Relaxed structures from a DFT study of the reaction O-H* + Sn(tBu)(NMe2)3 → O-Sn(tBu)(NMe2)2* + HNMe2 (first ligand exchange) on hydroxylated β-Ga2O3(010), with 5.8 terminal OH and 5.8 bridging OH per nm²

They can include metastable forms and reference structures, such as a clean host or a free molecule. Learned potentials proposed many of the starting structures, and made any amorphous part.

A slab (C8Ga48H52N2O88Sn), relaxed in r2SCAN+rVV10 with the first 64 atoms held:
199
Lattice="11.595 0 0 -2.9132 11.8541 0 0 0 30" pbc="T T F"
H 0.086 2.013 6
H 5.876 2.017 6.003
H 3.481 5.823 6.08
H 9.279 5.826 6.08
H 0.776 6.104 6.14
H 6.575 6.106 6.142
H 3.143 9.469 6.338
H 8.938 9.467 6.337
O 2.661 6.245 6.365
O 8.458 6.245 6.366
O -0.102 5.953 6.536
O 5.697 5.956 6.537
O 2.764 10.25 6.752
O 8.56 10.249 6.75
O -0.211 1.915 6.909
O 5.583 1.913 6.912
H -0.789 7.461 7.335
H 5.008 7.463 7.335
H 4.661 0.448 7.402
H 10.461 0.448 7.402
H -1.98 11.414 7.382
H 3.818 11.414 7.382
H 4.384 3.201 7.571
H 10.173 3.206 7.567
Ga 0.117 4.928 8.009
Ga 5.914 4.929 8.009
Ga 2.827 6.977 7.999
Ga 8.624 6.977 8
O 1.466 0.061 8.066
O 7.263 0.061 8.067
O -1.32 7.886 8.054
O 4.477 7.888 8.054
O 1.3 11.826 8.139
O 7.098 11.827 8.137
O 1.547 3.789 8.156
O 7.344 3.789 8.156
O 4.306 3.982 8.152
O 10.102 3.982 8.155
O 1.374 8.075 8.207
O 7.172 8.075 8.207
Ga 1.709 9.922 8.244
Ga 7.506 9.922 8.243
Ga 1.116 1.959 8.26
Ga 6.912 1.959 8.261
Ga 2.921 4.041 9.534
Ga 8.717 4.042 9.535
Ga 4.236 1.048 9.645
Ga 10.034 1.049 9.644
O 2.686 2.036 9.598
O 8.483 2.036 9.598
O 0.06 5.902 9.586
O 5.857 5.903 9.587
O 2.857 5.961 9.554
O 8.654 5.961 9.555
Ga -0.029 7.827 9.558
Ga 5.768 7.827 9.558
O 0.17 9.835 9.603
O 5.967 9.835 9.604
Ga -1.381 10.825 9.586
Ga 4.416 10.825 9.586
O 2.834 9.941 9.747
O 8.632 9.941 9.747
O 0.026 1.931 9.768
O 5.823 1.93 9.769
O 4.15 3.972 11.042
O 9.949 3.98 11.048
O -1.295 7.877 11.041
O 4.505 7.887 11.04
O 1.539 3.846 11.131
O 7.34 3.843 11.136
Ga -0.034 4.841 11.071
Ga 5.76 4.831 11.061
Ga 2.899 7.009 11.067
Ga 8.693 6.999 11.076
O 1.329 8.017 11.141
O 7.129 8.017 11.14
O 4.277 0.049 11.189
O 10.073 0.046 11.188
Ga 1.327 1.867 11.22
Ga 7.13 1.866 11.223
Ga 1.548 9.994 11.214
Ga 7.35 9.992 11.215
O -1.402 11.812 11.158
O 4.397 11.813 11.157
Ga 2.982 4.041 12.557
Ga 8.79 4.035 12.564
O 0.051 5.906 12.573
O 5.848 5.906 12.551
O 2.817 5.96 12.578
O 8.611 5.953 12.595
Ga -0.131 7.822 12.566
Ga 5.671 7.821 12.568
Ga 4.355 1.069 12.73
Ga 10.154 1.051 12.74
O 0.173 1.914 12.746
O 2.775 2.057 12.654
O 8.581 2.054 12.665
O 0.087 9.802 12.652
O 5.887 9.801 12.657
O 2.703 9.945 12.749
Ga -1.479 10.82 12.72
Ga 4.317 10.814 12.714
O 5.978 1.914 12.751
O 8.506 9.944 12.751
O 4.308 3.993 13.972
O 10.098 4.011 14.006
O -1.417 7.837 14.024
O 4.374 7.85 14.019
Ga 0.094 4.893 14.091
Ga 5.891 4.889 14.06
Ga 2.79 6.955 14.12
Ga 8.59 6.953 14.138
O 1.646 3.909 14.156
O 7.442 3.9 14.173
O 1.242 7.949 14.167
O 7.039 7.942 14.154
Ga 7.238 9.94 14.238
Ga 1.439 9.969 14.236
O 4.256 0.043 14.252
O 10.063 0.018 14.265
Ga 1.422 1.906 14.257
Ga 7.211 1.886 14.27
O -1.437 11.833 14.275
O 4.372 11.819 14.268
Ga 3.261 4 15.515
Ga 9.013 3.992 15.515
Ga -0.296 7.846 15.529
Ga 5.463 7.825 15.546
O 0.031 1.976 15.64
O 2.795 2.182 15.637
O 8.592 2.162 15.644
O 0.111 5.946 15.624
O 2.854 5.876 15.646
O 5.919 5.95 15.58
O 0.033 9.693 15.584
O 5.843 9.66 15.62
O 5.84 1.952 15.689
O 8.656 5.886 15.682
O 8.539 9.875 15.746
O 2.715 9.952 15.748
Ga 4.212 1.03 15.823
Ga 10.023 1.021 15.823
Ga -1.409 10.798 15.814
Ga 4.396 10.769 15.806
H -0.019 2.748 16.232
H 5.734 2.768 16.224
H 5.437 5.384 16.249
H -0.362 5.459 16.341
H 3.405 6.434 16.299
H 9.2 6.392 16.356
H 8.009 10.299 16.462
H 2.188 10.404 16.457
O 4.615 4.062 16.819
O 10.325 4.053 16.885
O 4.261 7.565 16.94
O -1.352 7.523 17.03
O 10.278 0.006 17.3
O 1.468 11.831 17.279
H -1.784 8.311 17.375
O 4.639 11.614 17.384
H 6.909 0.465 17.511
O -1.276 11.494 17.469
H 0.801 0.041 17.741
H 4.381 4.521 17.68
H 7.285 7.834 17.694
H 0.582 11.69 17.66
H 6.472 11.698 17.66
H 10.01 4.01 17.791
H 1.644 8.791 17.831
H 1.973 5.459 18.072
H 6.828 6.167 18.099
C 7.128 7.124 18.531
H 2.392 3.876 18.746
H 1.014 7.454 18.808
C 1.403 8.473 18.848
C 2.438 4.959 18.927
Sn 4.219 7.426 18.907
H 8.109 6.986 19.004
H 3.29 10.514 18.951
N 3.832 5.375 19.074
H 0.589 9.119 19.201
H 6.695 9.665 19.382
N 6.164 7.586 19.512
H 1.825 5.162 19.818
C 2.6 8.614 19.788
C 3.004 10.077 19.908
H 4.481 3.609 20.011
C 6.584 8.845 20.11
C 4.46 4.689 20.201
H 5.485 5.04 20.33
H 2.144 10.647 20.283
H 7.555 8.711 20.601
H 3.829 10.222 20.608
H 5.872 9.164 20.874
H 3.923 4.846 21.149
H 2.003 6.976 21.116
C 2.286 8.03 21.163
H 1.442 8.578 21.599
H 3.129 8.127 21.852
